Relaxed structures from a DFT study of the reaction O-H* + GaEt3 → O-GaEt2* + C2H6 (first ligand exchange) on hydroxylated rutile SnO2(110), with 4.7 terminal OH and 4.7 bridging OH per nm²

They can include metastable forms and reference structures, such as a clean host or a free molecule. Learned potentials proposed many of the starting structures, and made any amorphous part.

A slab (H24O108Sn48), relaxed in r2SCAN+rVV10 with the first 90 atoms held:
180
Lattice="11.7086 0 0 4.0184 10.9974 0 0 0 32.5" pbc="T T F"
H 0.828 0.143 6.003
H 3.453 1.976 6.006
H 6.062 3.806 6
H 8.692 5.643 6.003
H 11.317 7.475 6.007
H 13.927 9.304 6.001
O 2.922 1.295 6.444
O 5.537 3.125 6.444
O 8.164 4.962 6.444
O 10.786 6.794 6.445
O 13.402 8.622 6.445
O 4.319 10.459 6.444
H 6.565 1.755 6.693
H 9.187 3.588 6.692
H 11.807 5.422 6.694
H 2.718 7.256 6.695
H 5.341 9.089 6.694
H 7.963 10.921 6.693
O 7.095 1.01 7.107
O 9.716 2.843 7.107
O 12.337 4.676 7.109
O 3.249 6.51 7.108
O 5.871 8.343 7.108
O 8.492 10.176 7.108
O 9.669 0.12 8.24
O 12.29 1.953 8.241
O 3.202 3.786 8.242
O 5.824 5.618 8.24
O 8.445 7.452 8.241
O 11.066 9.284 8.242
Sn 2.659 1.777 8.392
Sn 5.279 3.61 8.392
Sn 7.901 5.443 8.391
Sn 10.522 7.275 8.392
Sn 13.143 9.109 8.392
Sn 4.056 10.942 8.392
Sn 8.5 1.793 8.464
Sn 11.122 3.626 8.466
Sn 2.034 5.459 8.466
Sn 4.655 7.292 8.465
Sn 7.277 9.125 8.466
Sn 9.898 10.958 8.466
O 4.719 1.633 8.638
O 7.339 3.466 8.635
O 9.961 5.299 8.638
O 12.582 7.132 8.638
O 3.494 8.965 8.635
O 6.116 10.798 8.637
O 7.262 0.776 9.745
O 9.883 2.609 9.745
O 12.504 4.442 9.746
O 3.417 6.274 9.746
O 6.038 8.107 9.745
O 8.659 9.94 9.746
O 11.658 0.071 10.449
O 5.192 3.738 10.449
O 7.813 5.57 10.449
O 2.571 1.904 10.45
O 10.434 7.403 10.45
O 13.056 9.236 10.45
Sn 1.314 0.911 11.747
O 5.114 1.058 11.712
Sn 3.936 2.744 11.747
O 7.735 2.891 11.712
Sn 6.556 4.577 11.747
O 10.356 4.724 11.713
Sn 9.178 6.41 11.747
O 12.977 6.557 11.713
Sn 11.799 8.243 11.747
O 3.89 8.39 11.713
Sn 14.42 10.076 11.748
O 6.511 10.223 11.714
Sn 7.173 0.904 11.802
Sn 9.794 2.737 11.802
Sn 12.415 4.57 11.802
Sn 3.328 6.403 11.802
Sn 5.949 8.236 11.802
Sn 8.57 10.069 11.802
O 9.226 0.759 11.857
O 11.847 2.592 11.857
O 2.76 4.425 11.858
O 5.381 6.258 11.858
O 8.002 8.091 11.858
O 10.623 9.924 11.857
O 2.657 1.782 13.054
O 5.278 3.615 13.054
O 7.899 5.448 13.054
O 10.52 7.28 13.054
O 13.141 9.114 13.054
O 4.054 10.947 13.054
O 7.12 0.982 13.849
O 9.74 2.813 13.848
O 12.364 4.647 13.849
O 3.271 6.465 13.845
O 5.902 8.304 13.838
O 8.531 10.143 13.843
O 9.636 0.166 15.031
O 12.262 2.001 15.033
O 5.795 5.661 15.038
O 8.418 7.498 15.041
Sn 11.692 0.021 15.099
Sn 2.602 1.849 15.109
Sn 5.227 3.683 15.102
O 3.174 3.828 15.057
Sn 7.849 5.518 15.1
Sn 4.615 7.339 15.128
Sn 10.473 7.353 15.1
Sn 7.247 9.182 15.132
Sn 13.099 9.188 15.114
O 11.046 9.332 15.056
Sn 5.85 0.016 15.154
O 4.663 1.698 15.202
Sn 8.466 1.846 15.159
O 7.286 3.533 15.195
Sn 11.086 3.679 15.153
O 9.907 5.367 15.196
Sn 13.706 5.51 15.162
O 12.533 7.201 15.2
O 3.446 9.024 15.176
O 6.067 10.858 15.171
O 5.988 8.171 16.416
O 8.613 10.007 16.442
O 7.203 0.856 16.46
O 9.829 2.687 16.452
O 12.448 4.521 16.452
O 3.376 6.354 16.454
O 11.603 0.134 17.13
O 2.502 1.951 17.171
O 5.137 3.817 17.163
O 7.748 5.656 17.158
O 10.38 7.488 17.158
O 13.044 9.32 17.182
O 6.482 10.274 18.231
O 5.063 1.115 18.297
O 7.692 2.966 18.265
O 10.309 4.797 18.262
O 12.943 6.631 18.257
O 3.873 8.437 18.325
Sn 3.886 2.784 18.428
Sn 6.523 4.623 18.445
Sn 9.146 6.455 18.435
Sn 5.907 8.307 18.436
Sn 11.778 8.3 18.429
Sn 1.241 0.937 18.473
Sn 7.121 0.98 18.52
Sn 9.745 2.806 18.512
Sn 12.36 4.646 18.508
Sn 3.279 6.465 18.512
Sn 8.522 10.132 18.492
Sn 14.425 10.151 18.503
O 2.728 4.46 18.644
O 9.181 0.807 18.665
O 11.811 2.651 18.654
O 5.368 6.318 18.718
O 7.954 8.117 18.668
O 10.586 9.962 18.672
O 2.675 1.753 19.802
O 5.292 3.574 19.792
O 7.93 5.405 19.799
O 10.549 7.248 19.787
O 13.158 9.074 19.814
O 4.128 10.864 19.765
H 3.177 1.013 20.232
H 5.813 2.82 20.207
H 8.454 4.649 20.207
H 11.068 6.491 20.199
H 13.659 8.332 20.248
H 5.02 9.714 20.353
O 6.762 1.405 20.466
O 9.372 3.23 20.46
O 12.011 5.077 20.455
O 2.867 6.803 20.469
O 5.676 8.923 20.503
O 8.066 10.447 20.458
H 6.531 9.344 20.758
H 7.586 1.685 20.89
H 10.194 3.475 20.908
H 12.838 5.383 20.858
H 3.664 6.875 21.006
H 8.856 10.597 20.993

A slab (C4GaH33O108Sn48), relaxed in r2SCAN+rVV10 with the first 90 atoms held:
194
Lattice="11.7086 0 0 4.0184 10.9974 0 0 0 32.5" pbc="T T F"
H 0.828 0.143 6.003
H 3.453 1.976 6.006
H 6.062 3.806 6
H 8.692 5.643 6.003
H 11.317 7.475 6.007
H 13.927 9.304 6.001
O 2.922 1.295 6.444
O 5.537 3.125 6.444
O 8.164 4.962 6.444
O 10.786 6.794 6.445
O 13.402 8.622 6.445
O 4.319 10.459 6.444
H 6.565 1.755 6.693
H 9.187 3.588 6.692
H 11.807 5.422 6.694
H 2.718 7.256 6.695
H 5.341 9.089 6.694
H 7.963 10.921 6.693
O 7.095 1.01 7.107
O 9.716 2.843 7.107
O 12.337 4.676 7.109
O 3.249 6.51 7.108
O 5.871 8.343 7.108
O 8.492 10.176 7.108
O 9.669 0.12 8.24
O 12.29 1.953 8.241
O 3.202 3.786 8.242
O 5.824 5.618 8.24
O 8.445 7.452 8.241
O 11.066 9.284 8.242
Sn 2.659 1.777 8.392
Sn 5.279 3.61 8.392
Sn 7.901 5.443 8.391
Sn 10.522 7.275 8.392
Sn 13.143 9.109 8.392
Sn 4.056 10.942 8.392
Sn 8.5 1.793 8.464
Sn 11.122 3.626 8.466
Sn 2.034 5.459 8.466
Sn 4.655 7.292 8.465
Sn 7.277 9.125 8.466
Sn 9.898 10.958 8.466
O 4.719 1.633 8.638
O 7.339 3.466 8.635
O 9.961 5.299 8.638
O 12.582 7.132 8.638
O 3.494 8.965 8.635
O 6.116 10.798 8.637
O 7.262 0.776 9.745
O 9.883 2.609 9.745
O 12.504 4.442 9.746
O 3.417 6.274 9.746
O 6.038 8.107 9.745
O 8.659 9.94 9.746
O 11.658 0.071 10.449
O 5.192 3.738 10.449
O 7.813 5.57 10.449
O 2.571 1.904 10.45
O 10.434 7.403 10.45
O 13.056 9.236 10.45
Sn 1.314 0.911 11.747
O 5.114 1.058 11.712
Sn 3.936 2.744 11.747
O 7.735 2.891 11.712
Sn 6.556 4.577 11.747
O 10.356 4.724 11.713
Sn 9.178 6.41 11.747
O 12.977 6.557 11.713
Sn 11.799 8.243 11.747
O 3.89 8.39 11.713
Sn 14.42 10.076 11.748
O 6.511 10.223 11.714
Sn 7.173 0.904 11.802
Sn 9.794 2.737 11.802
Sn 12.415 4.57 11.802
Sn 3.328 6.403 11.802
Sn 5.949 8.236 11.802
Sn 8.57 10.069 11.802
O 9.226 0.759 11.857
O 11.847 2.592 11.857
O 2.76 4.425 11.858
O 5.381 6.258 11.858
O 8.002 8.091 11.858
O 10.623 9.924 11.857
O 2.657 1.782 13.054
O 5.278 3.615 13.054
O 7.899 5.448 13.054
O 10.52 7.28 13.054
O 13.141 9.114 13.054
O 4.054 10.947 13.054
O 7.123 0.978 13.846
O 9.743 2.81 13.846
O 12.367 4.643 13.847
O 3.279 6.47 13.849
O 5.902 8.304 13.847
O 8.523 10.137 13.847
O 9.642 0.165 15.039
O 12.261 1.996 15.041
O 5.798 5.664 15.044
O 8.415 7.496 15.047
Sn 5.846 0.014 15.149
Sn 11.695 0.017 15.102
Sn 2.603 1.85 15.103
Sn 5.229 3.685 15.099
O 3.175 3.83 15.057
Sn 7.85 5.516 15.101
Sn 4.624 7.344 15.15
Sn 10.471 7.351 15.097
Sn 13.097 9.185 15.105
O 11.043 9.33 15.054
O 4.665 1.699 15.193
Sn 8.468 1.845 15.154
O 7.288 3.531 15.188
Sn 11.087 3.678 15.152
O 9.908 5.364 15.188
Sn 13.709 5.513 15.158
O 12.531 7.199 15.19
O 3.446 9.026 15.184
Sn 7.239 9.176 15.154
O 6.065 10.859 15.18
O 7.206 0.856 16.447
O 12.449 4.52 16.447
O 8.605 10.015 16.444
O 9.832 2.684 16.452
O 3.371 6.363 16.457
O 5.973 8.191 16.462
O 10.38 7.474 17.149
O 11.615 0.119 17.151
O 2.509 1.949 17.159
O 5.145 3.819 17.155
O 7.755 5.644 17.158
O 13.041 9.304 17.164
O 12.943 6.626 18.245
O 5.072 1.121 18.265
O 7.694 2.964 18.27
O 10.311 4.79 18.263
O 6.475 10.283 18.291
Sn 3.898 2.783 18.413
Sn 6.524 4.624 18.445
Sn 9.145 6.452 18.434
Sn 11.77 8.288 18.414
O 3.866 8.448 18.387
Sn 1.257 0.944 18.462
Sn 7.121 0.978 18.505
Sn 9.747 2.804 18.512
Sn 12.363 4.644 18.503
Sn 3.282 6.455 18.511
Sn 5.904 8.315 18.524
Sn 8.532 10.131 18.492
Sn 14.4 10.139 18.474
O 2.729 4.449 18.626
O 10.602 9.961 18.636
O 9.181 0.801 18.651
O 11.819 2.643 18.652
O 5.36 6.305 18.703
O 7.972 8.121 18.651
O 2.695 1.745 19.783
O 5.294 3.569 19.788
O 7.931 5.404 19.801
O 10.553 7.239 19.782
O 13.144 9.067 19.794
O 4.054 10.935 19.785
H 3.203 1.005 20.21
H 5.81 2.815 20.204
H 8.451 4.65 20.212
H 11.072 6.484 20.194
H 13.647 8.317 20.209
O 6.754 1.378 20.456
O 9.384 3.208 20.463
O 12.016 5.065 20.45
O 2.832 6.751 20.459
O 8.207 10.477 20.456
O 5.837 8.725 20.574
H 6.743 9.005 20.804
H 7.574 1.651 20.892
H 10.206 3.453 20.912
H 12.843 5.374 20.852
H 9.035 10.729 20.89
H 3.613 6.866 21.013
Ga 4.657 10.115 21.444
H 12.513 2.251 21.554
H 14.199 8.687 22.013
H 2.68 0.626 22.132
C 1.658 0.459 22.47
C 0.874 1.775 22.534
C 15.026 9.163 22.533
H 11.561 1.619 22.894
H 4.523 7.359 22.866
H 1.345 2.496 23.209
H 14.572 9.947 23.151
C 4.032 8.152 23.438
H 1.745 0.034 23.476
H 4.816 8.627 24.032
H 3.343 7.671 24.136
